Relaxed structures: I4/mmm In(101) on Pnnm CrB4(100)

10 cells of In(101) on 6 of CrB4(100), with [1-3-1] along [001]; the film is strained by −0.7% and −1.6% in the plane and +2.1% along its normal. The learned potential PET-MAD placed the film on the substrate, for up to three pairs of terminations. DFT then relaxed up to 6 Å on each side of the interface, with the rest of the substrate held and the rest of the film rigid, and the same atoms of each slab alone.

The interface (B120Cr30In50), relaxed in r2SCAN+rVV10:
200
Lattice="5.6903 0 0 0 16.3548 0 0 0 38.4" pbc="T T F"
B 1.421 0.831 7.446
B 4.266 0.831 7.446
B 1.421 6.283 7.446
B 4.266 6.283 7.446
B 1.421 11.735 7.446
B 4.266 11.735 7.446
B 2.842 1.748 7.528
B 5.687 1.748 7.528
B 2.842 7.199 7.528
B 5.687 7.199 7.528
B 2.842 12.651 7.528
B 5.687 12.651 7.528
B 1.42 4.333 7.705
B 4.265 4.333 7.705
B 1.42 9.785 7.705
B 4.265 9.785 7.705
B 1.42 15.236 7.705
B 4.265 15.236 7.705
B 2.841 3.399 7.942
B 5.686 3.399 7.942
B 2.841 8.851 7.942
B 5.686 8.851 7.942
B 2.841 14.303 7.942
B 5.686 14.303 7.942
Cr 2.844 5.439 8.674
Cr 5.689 5.439 8.674
Cr 2.844 10.89 8.674
Cr 5.689 10.89 8.674
Cr 2.844 16.342 8.674
Cr 5.689 16.342 8.674
B 0 2.029 9.456
B 2.845 2.029 9.456
B 0 7.48 9.456
B 2.845 7.48 9.456
B 0 12.932 9.456
B 2.845 12.932 9.456
B 0.001 3.711 9.801
B 2.846 3.711 9.801
B 0.001 9.163 9.801
B 2.846 9.163 9.801
B 0.001 14.614 9.801
B 2.846 14.614 9.801
B 1.422 0.999 10.005
B 4.267 0.999 10.005
B 1.422 6.451 10.005
B 4.267 6.451 10.005
B 1.422 11.902 10.005
B 4.267 11.902 10.005
B 1.421 4.73 10.319
B 4.266 4.73 10.319
B 1.421 10.182 10.319
B 4.266 10.182 10.319
B 1.421 15.633 10.319
B 4.266 15.633 10.319
Cr 1.421 2.728 11.069
Cr 4.267 2.728 11.069
Cr 1.421 8.179 11.069
Cr 4.267 8.179 11.069
Cr 1.421 13.631 11.069
Cr 4.267 13.631 11.069
B 1.423 0.717 11.839
B 4.268 0.717 11.839
B 1.423 6.169 11.839
B 4.268 6.169 11.839
B 1.423 11.621 11.839
B 4.268 11.621 11.839
B 1.423 4.47 12.132
B 4.268 4.47 12.132
B 1.423 9.921 12.132
B 4.268 9.921 12.132
B 1.423 15.373 12.132
B 4.268 15.373 12.132
B 0 1.744 12.363
B 2.845 1.744 12.363
B 0 7.195 12.363
B 2.845 7.195 12.363
B 0 12.647 12.363
B 2.845 12.647 12.363
B 0 3.443 12.656
B 2.845 3.443 12.656
B 0 8.895 12.656
B 2.845 8.895 12.656
B 0 14.346 12.656
B 2.845 14.346 12.656
Cr 0 0 13.424
Cr 2.845 0 13.424
Cr 0 5.452 13.424
Cr 2.845 5.452 13.424
Cr 0 10.903 13.424
Cr 2.845 10.903 13.424
B 2.846 1.994 14.216
B 5.689 1.994 14.216
B 2.849 7.447 14.203
B 5.687 7.447 14.203
B 0.002 12.9 14.199
B 2.842 12.9 14.2
B 0.001 3.702 14.496
B 2.845 3.702 14.497
B 2.851 9.155 14.483
B 5.684 9.155 14.483
B 0.006 14.605 14.484
B 2.839 14.605 14.484
B 4.267 11.871 14.749
B 1.422 0.968 14.772
B 4.268 0.965 14.784
B 1.422 6.42 14.755
B 4.268 6.415 14.781
B 1.423 11.868 14.77
B 1.421 4.719 14.995
B 4.269 4.712 14.99
B 1.423 10.163 14.962
B 4.267 10.177 14.994
B 1.423 15.624 14.997
B 4.267 15.61 14.962
Cr 1.424 8.196 15.733
Cr 4.269 13.64 15.728
Cr 1.423 2.739 15.77
Cr 4.269 2.743 15.78
Cr 4.267 8.193 15.764
Cr 1.423 13.637 15.761
B 1.422 0.75 16.642
B 1.421 6.228 16.625
B 4.266 11.659 16.612
B 4.268 0.797 16.691
B 4.27 6.254 16.69
B 1.423 11.707 16.673
B 1.422 9.984 16.85
B 1.421 4.499 16.918
B 4.271 4.527 16.911
B 4.268 9.939 16.915
B 1.423 15.378 16.925
B 4.266 15.41 16.852
B 2.837 1.762 17.139
B 0.008 7.235 17.106
B 2.837 7.231 17.102
B 2.857 12.664 17.103
B 5.678 12.66 17.091
B 0.009 1.763 17.151
B 2.847 3.548 17.237
B 5.69 3.539 17.249
B 0.011 9.005 17.199
B 2.833 9.005 17.189
B 2.855 14.427 17.21
B 5.679 14.432 17.192
Cr 0.041 5.472 18.13
Cr 2.802 5.474 18.122
Cr 2.845 10.893 18.107
Cr 5.688 10.893 18.102
Cr 2.874 16.307 18.11
Cr 5.657 16.305 18.11
In 1.393 8.177 19.226
In 4.265 13.41 19.226
In 1.437 1.95 19.444
In 4.254 3.638 19.707
In 4.258 6.814 20.058
In 1.421 15.092 20.113
In 4.252 10.068 20.275
In 1.43 11.617 20.307
In 4.279 0.492 20.37
In 1.448 4.95 20.433
In 0.577 8.85 22.325
In 3.272 13.787 22.318
In 0.481 2.412 22.392
In 3.457 3.985 22.842
In 3.383 7.375 22.891
In 0.349 15.524 22.937
In 3.149 0.765 23.04
In 3.288 10.627 23.037
In 0.383 12.268 22.991
In 0.484 5.765 23.079
In 5.41 0.952 25.656
In 2.565 2.587 25.656
In 5.41 4.223 25.656
In 2.565 5.858 25.656
In 5.41 7.494 25.656
In 2.565 9.129 25.656
In 5.41 10.765 25.656
In 2.565 12.4 25.656
In 5.41 14.036 25.656
In 2.565 15.671 25.656
In 1.628 0.977 28.336
In 4.473 2.613 28.336
In 1.628 4.248 28.336
In 4.473 5.884 28.336
In 1.628 7.519 28.336
In 4.473 9.155 28.336
In 1.628 10.79 28.336
In 4.473 12.426 28.336
In 1.628 14.061 28.336
In 4.473 15.697 28.336
In 3.535 0.975 31.066
In 0.689 2.611 31.066
In 3.535 4.246 31.066
In 0.689 5.881 31.066
In 3.535 7.517 31.066
In 0.689 9.152 31.066
In 3.535 10.788 31.066
In 0.689 12.424 31.066
In 3.535 14.059 31.066
In 0.689 15.694 31.066

The strained slab of I4/mmm In(101) alone (In50), relaxed in r2SCAN+rVV10:
50
Lattice="5.6903 0 0 0 16.3548 0 0 0 24" pbc="T T F"
In 1.756 0.997 6.441
In 4.602 2.632 6.441
In 1.756 4.268 6.441
In 4.602 5.904 6.441
In 1.756 7.539 6.441
In 4.602 9.175 6.441
In 1.756 10.81 6.441
In 4.602 12.445 6.441
In 1.756 14.081 6.441
In 4.602 15.716 6.441
In 3.638 1.006 9.26
In 0.793 2.641 9.26
In 3.638 4.277 9.26
In 0.793 5.912 9.26
In 3.638 7.548 9.26
In 0.793 9.183 9.26
In 3.638 10.819 9.26
In 0.793 12.454 9.26
In 3.638 14.089 9.26
In 0.793 15.725 9.26
In 5.604 1.027 11.993
In 2.758 2.663 11.993
In 5.604 4.298 11.993
In 2.758 5.934 11.993
In 5.604 7.569 11.993
In 2.758 9.205 11.993
In 5.604 10.84 11.993
In 2.758 12.476 11.993
In 5.604 14.111 11.993
In 2.758 15.747 11.993
In 1.822 1.053 14.673
In 4.667 2.688 14.673
In 1.822 4.324 14.673
In 4.667 5.959 14.673
In 1.822 7.595 14.673
In 4.667 9.23 14.673
In 1.822 10.866 14.673
In 4.667 12.501 14.673
In 1.822 14.137 14.673
In 4.667 15.772 14.673
In 3.728 1.051 17.403
In 0.883 2.686 17.403
In 3.728 4.322 17.403
In 0.883 5.957 17.403
In 3.728 7.593 17.403
In 0.883 9.228 17.403
In 3.728 10.864 17.403
In 0.883 12.499 17.403
In 3.728 14.134 17.403
In 0.883 15.77 17.403

The interface (B120Cr30In50), relaxed in r2SCAN+rVV10:
200
Lattice="5.6903 0 0 0 16.3548 0 0 0 38.4" pbc="T T F"
B 1.422 4.138 7.13
B 4.267 4.138 7.13
B 1.422 9.59 7.13
B 4.267 9.59 7.13
B 1.422 15.042 7.13
B 4.267 15.042 7.13
B 2.844 3.291 7.413
B 5.689 3.291 7.413
B 2.844 8.743 7.413
B 5.689 8.743 7.413
B 2.844 14.194 7.413
B 5.689 14.194 7.413
Cr 2.844 5.406 7.948
Cr 5.689 5.406 7.948
Cr 2.844 10.858 7.948
Cr 5.689 10.858 7.948
Cr 2.844 16.31 7.948
Cr 5.689 16.31 7.948
B 0 2.039 8.732
B 2.845 2.039 8.732
B 0 7.491 8.732
B 2.845 7.491 8.732
B 0 12.943 8.732
B 2.845 12.943 8.732
B 0.001 3.728 9.127
B 2.846 3.728 9.127
B 0.001 9.18 9.127
B 2.846 9.18 9.127
B 0.001 14.631 9.127
B 2.846 14.631 9.127
B 1.423 1.048 9.172
B 4.268 1.048 9.172
B 1.423 6.5 9.172
B 4.268 6.5 9.172
B 1.423 11.952 9.172
B 4.268 11.952 9.172
B 1.421 4.769 9.583
B 4.266 4.769 9.583
B 1.421 10.221 9.583
B 4.266 10.221 9.583
B 1.421 15.672 9.583
B 4.266 15.672 9.583
Cr 1.421 2.729 10.405
Cr 4.266 2.729 10.405
Cr 1.421 8.181 10.405
Cr 4.266 8.181 10.405
Cr 1.421 13.632 10.405
Cr 4.266 13.632 10.405
B 1.423 0.719 11.095
B 4.268 0.719 11.095
B 1.423 6.171 11.095
B 4.268 6.171 11.095
B 1.423 11.622 11.095
B 4.268 11.622 11.095
B 1.423 4.478 11.423
B 4.269 4.478 11.423
B 1.423 9.93 11.423
B 4.269 9.93 11.423
B 1.423 15.381 11.423
B 4.269 15.381 11.423
B 0 1.744 11.645
B 2.845 1.744 11.645
B 0 7.195 11.645
B 2.845 7.195 11.645
B 0 12.647 11.645
B 2.845 12.647 11.645
B 0 3.443 11.937
B 2.845 3.443 11.937
B 0 8.895 11.937
B 2.845 8.895 11.937
B 0 14.346 11.937
B 2.845 14.346 11.937
Cr 0 0 12.705
Cr 2.845 0 12.705
Cr 0 5.452 12.705
Cr 2.845 5.452 12.705
Cr 0 10.903 12.705
Cr 2.845 10.903 12.705
B 0 2.009 13.473
B 2.845 2.009 13.473
B 0 7.46 13.473
B 2.845 7.46 13.473
B 0 12.912 13.473
B 2.845 12.912 13.473
B 2.845 3.713 13.772
B 5.689 3.713 13.772
B 0.001 9.165 13.777
B 2.846 9.165 13.777
B 0.001 14.617 13.781
B 2.844 14.617 13.781
B 1.422 0.972 13.989
B 4.267 0.973 13.99
B 1.423 6.425 13.986
B 4.268 6.427 13.986
B 1.423 11.877 13.994
B 4.268 11.877 13.996
B 1.422 4.735 14.314
B 4.267 4.737 14.317
B 1.424 10.187 14.322
B 4.269 10.187 14.323
B 1.422 15.639 14.327
B 4.267 15.638 14.324
Cr 1.421 2.722 15.028
Cr 4.267 2.724 15.02
Cr 1.424 8.171 15.03
Cr 4.269 8.17 15.035
Cr 1.423 13.624 15.036
Cr 4.268 13.625 15.044
B 1.42 0.672 15.828
B 4.265 0.677 15.841
B 1.424 6.124 15.833
B 4.268 6.121 15.825
B 1.425 11.575 15.84
B 4.27 11.575 15.842
B 1.422 4.423 16.208
B 4.266 4.423 16.223
B 1.425 9.874 16.239
B 4.269 9.871 16.228
B 4.267 15.335 16.226
B 2.846 1.715 16.264
B 5.685 1.714 16.263
B 0.004 7.154 16.263
B 2.844 7.156 16.267
B 0.002 12.61 16.282
B 2.846 12.609 16.283
B 1.422 15.325 16.255
B 2.855 3.405 16.617
B 5.677 3.405 16.617
B 0.017 8.847 16.634
B 2.834 8.846 16.635
B 0.01 14.303 16.654
B 2.835 14.303 16.652
Cr 0.007 0.092 17.496
Cr 2.827 0.093 17.495
Cr 2.847 5.507 17.489
Cr 5.689 5.509 17.489
Cr 0.001 10.968 17.499
Cr 2.854 10.964 17.497
B 2.885 2.158 17.941
B 5.637 2.158 17.939
B 0.06 7.559 17.948
B 2.785 7.562 17.953
B 0.022 13.013 17.966
B 2.836 13.017 17.967
B 1.415 1.409 18.422
B 4.268 6.811 18.391
B 4.262 1.382 18.543
B 1.432 12.225 18.518
B 1.425 6.767 18.57
B 4.272 12.286 18.59
In 4.278 14.75 19.24
In 1.426 3.838 19.309
In 4.276 9.181 19.265
In 4.264 4.748 19.879
In 1.418 10.215 19.9
In 1.392 16.095 20.122
In 1.488 13.284 20.749
In 4.201 1.709 20.883
In 1.304 7.294 20.867
In 4.29 11.954 21.066
In 4.128 7.024 21.924
In 1.091 2.744 22.191
In 2.903 9.781 22.636
In 0.231 15.924 22.961
In 3.818 4.177 23.059
In 3.309 13.997 23.28
In 3.062 0.778 23.44
In 0.902 5.614 23.385
In 0.134 9.125 23.408
In 0.451 12.361 23.464
In 5.198 0.872 25.984
In 2.353 2.507 25.984
In 5.198 4.143 25.984
In 2.353 5.778 25.984
In 5.198 7.414 25.984
In 2.353 9.049 25.984
In 5.198 10.685 25.984
In 2.353 12.32 25.984
In 5.198 13.956 25.984
In 2.353 15.591 25.984
In 1.416 0.897 28.663
In 4.261 2.533 28.663
In 1.416 4.168 28.663
In 4.261 5.804 28.663
In 1.416 7.439 28.663
In 4.261 9.075 28.663
In 1.416 10.71 28.663
In 4.261 12.346 28.663
In 1.416 13.981 28.663
In 4.261 15.617 28.663
In 3.322 0.895 31.394
In 0.477 2.53 31.394
In 3.322 4.166 31.394
In 0.477 5.801 31.394
In 3.322 7.437 31.394
In 0.477 9.072 31.394
In 3.322 10.708 31.394
In 0.477 12.343 31.394
In 3.322 13.979 31.394
In 0.477 15.614 31.394

The interface (B120Cr30In50), relaxed in r2SCAN+rVV10:
200
Lattice="5.6903 0 0 0 16.3548 0 0 0 38.4" pbc="T T F"
Cr 1.425 2.754 7.308
Cr 4.27 2.754 7.308
Cr 1.425 8.205 7.308
Cr 4.27 8.205 7.308
Cr 1.425 13.657 7.308
Cr 4.27 13.657 7.308
B 1.423 0.821 8.163
B 4.269 0.821 8.163
B 1.423 6.272 8.163
B 4.269 6.272 8.163
B 1.423 11.724 8.163
B 4.269 11.724 8.163
B 1.422 4.541 8.267
B 4.267 4.541 8.267
B 1.422 9.992 8.267
B 4.267 9.992 8.267
B 1.422 15.444 8.267
B 4.267 15.444 8.267
B 0.002 1.781 8.453
B 2.847 1.781 8.453
B 0.002 7.233 8.453
B 2.847 7.233 8.453
B 0.002 12.684 8.453
B 2.847 12.684 8.453
B 0.002 3.562 8.694
B 2.847 3.562 8.694
B 0.002 9.014 8.694
B 2.847 9.014 8.694
B 0.002 14.466 8.694
B 2.847 14.466 8.694
Cr 0 0.028 9.643
Cr 2.845 0.028 9.643
Cr 0 5.479 9.643
Cr 2.845 5.479 9.643
Cr 0 10.931 9.643
Cr 2.845 10.931 9.643
B 0.001 1.976 10.463
B 2.846 1.976 10.463
B 0.001 7.428 10.463
B 2.846 7.428 10.463
B 0.001 12.88 10.463
B 2.846 12.88 10.463
B 0.001 3.682 10.614
B 2.846 3.682 10.614
B 0.001 9.134 10.614
B 2.846 9.134 10.614
B 0.001 14.585 10.614
B 2.846 14.585 10.614
B 1.424 0.978 10.914
B 4.269 0.978 10.914
B 1.424 6.429 10.914
B 4.269 6.429 10.914
B 1.424 11.881 10.914
B 4.269 11.881 10.914
B 1.422 4.711 11.189
B 4.267 4.711 11.189
B 1.422 10.163 11.189
B 4.267 10.163 11.189
B 1.422 15.615 11.189
B 4.267 15.615 11.189
Cr 1.423 2.726 11.968
Cr 4.268 2.726 11.968
Cr 1.423 8.177 11.968
Cr 4.268 8.177 11.968
Cr 1.423 13.629 11.968
Cr 4.268 13.629 11.968
B 1.423 0.717 12.736
B 4.268 0.717 12.736
B 1.423 6.169 12.736
B 4.268 6.169 12.736
B 1.423 11.621 12.736
B 4.268 11.621 12.736
B 1.423 4.47 13.028
B 4.268 4.47 13.028
B 1.423 9.921 13.028
B 4.268 9.921 13.028
B 1.423 15.373 13.028
B 4.268 15.373 13.028
B 0 1.744 13.26
B 2.845 1.744 13.26
B 0 7.195 13.26
B 2.845 7.195 13.26
B 0 12.647 13.26
B 2.845 12.647 13.26
B 0 3.443 13.553
B 2.845 3.443 13.553
B 0 8.895 13.553
B 2.845 8.895 13.553
B 0 14.346 13.553
B 2.845 14.346 13.553
Cr 0 0.004 14.339
Cr 2.845 0.004 14.341
Cr 0.001 5.457 14.339
Cr 2.845 5.456 14.338
Cr -0.001 10.909 14.34
Cr 2.846 10.91 14.342
B -0.001 2.014 15.076
B 2.846 2.013 15.075
B 0 7.463 15.076
B 2.845 7.467 15.077
B 0 12.918 15.082
B 2.845 12.914 15.084
B 2.846 3.714 15.382
B 5.689 3.716 15.381
B 0 9.163 15.383
B 2.845 9.169 15.384
B 0.002 14.619 15.389
B 2.844 14.615 15.388
B 1.422 0.989 15.601
B 4.269 0.989 15.597
B 1.425 6.44 15.597
B 4.266 6.44 15.6
B 1.419 11.893 15.605
B 4.271 11.893 15.603
B 1.423 4.735 15.913
B 4.268 4.738 15.917
B 1.422 10.189 15.919
B 4.269 10.188 15.915
B 1.424 15.641 15.919
B 4.267 15.639 15.918
Cr 1.424 2.714 16.689
Cr 4.267 2.709 16.689
Cr 1.424 8.154 16.689
Cr 4.267 8.159 16.689
Cr 1.421 13.611 16.707
Cr 4.267 13.608 16.707
B 1.445 0.712 17.462
B 4.242 0.711 17.463
B 1.404 6.163 17.476
B 4.287 6.161 17.472
B 1.43 11.606 17.475
B 4.258 11.607 17.473
B 1.391 4.458 17.774
B 4.301 4.455 17.785
B 1.461 9.903 17.783
B 4.229 9.904 17.776
B 1.437 15.361 17.793
B 4.251 15.361 17.784
B 0 1.733 17.925
B 2.847 7.173 17.931
B 2.843 1.711 17.951
B 5.689 7.153 17.966
B 0 12.617 17.953
B 2.843 12.6 17.972
B 0.001 3.44 18.14
B 2.846 3.442 18.115
B 0.001 8.876 18.098
B 2.846 8.885 18.141
B 2.846 14.328 18.149
B 5.688 14.354 18.137
In 5.674 0.155 19.744
In 2.868 5.4 19.73
In 0.009 10.578 19.814
In 2.844 12.116 20.336
In 2.869 2.099 20.378
In 0.035 7.21 20.369
In 2.819 15.35 20.396
In 0.022 3.431 20.502
In 2.861 8.562 20.479
In 5.678 13.477 20.476
In 4.329 5.779 22.846
In 1.421 0.943 23.035
In 1.51 10.724 22.985
In 4.286 2.47 23.089
In 1.548 4.236 23.07
In 1.536 7.466 23.091
In 4.451 9.095 23.055
In 4.373 12.37 23.12
In 1.58 13.972 23.071
In 4.407 15.617 23.139
In 1.502 0.948 26.178
In 4.347 2.584 26.178
In 1.502 4.219 26.178
In 4.347 5.854 26.178
In 1.502 7.49 26.178
In 4.347 9.126 26.178
In 1.502 10.761 26.178
In 4.347 12.397 26.178
In 1.502 14.032 26.178
In 4.347 15.667 26.178
In 3.41 0.974 28.858
In 0.565 2.609 28.858
In 3.41 4.244 28.858
In 0.565 5.88 28.858
In 3.41 7.515 28.858
In 0.565 9.151 28.858
In 3.41 10.786 28.858
In 0.565 12.422 28.858
In 3.41 14.057 28.858
In 0.565 15.693 28.858
In 5.317 0.971 31.588
In 2.472 2.607 31.588
In 5.317 4.242 31.588
In 2.472 5.878 31.588
In 5.317 7.513 31.588
In 2.472 9.149 31.588
In 5.317 10.784 31.588
In 2.472 12.42 31.588
In 5.317 14.055 31.588
In 2.472 15.691 31.588
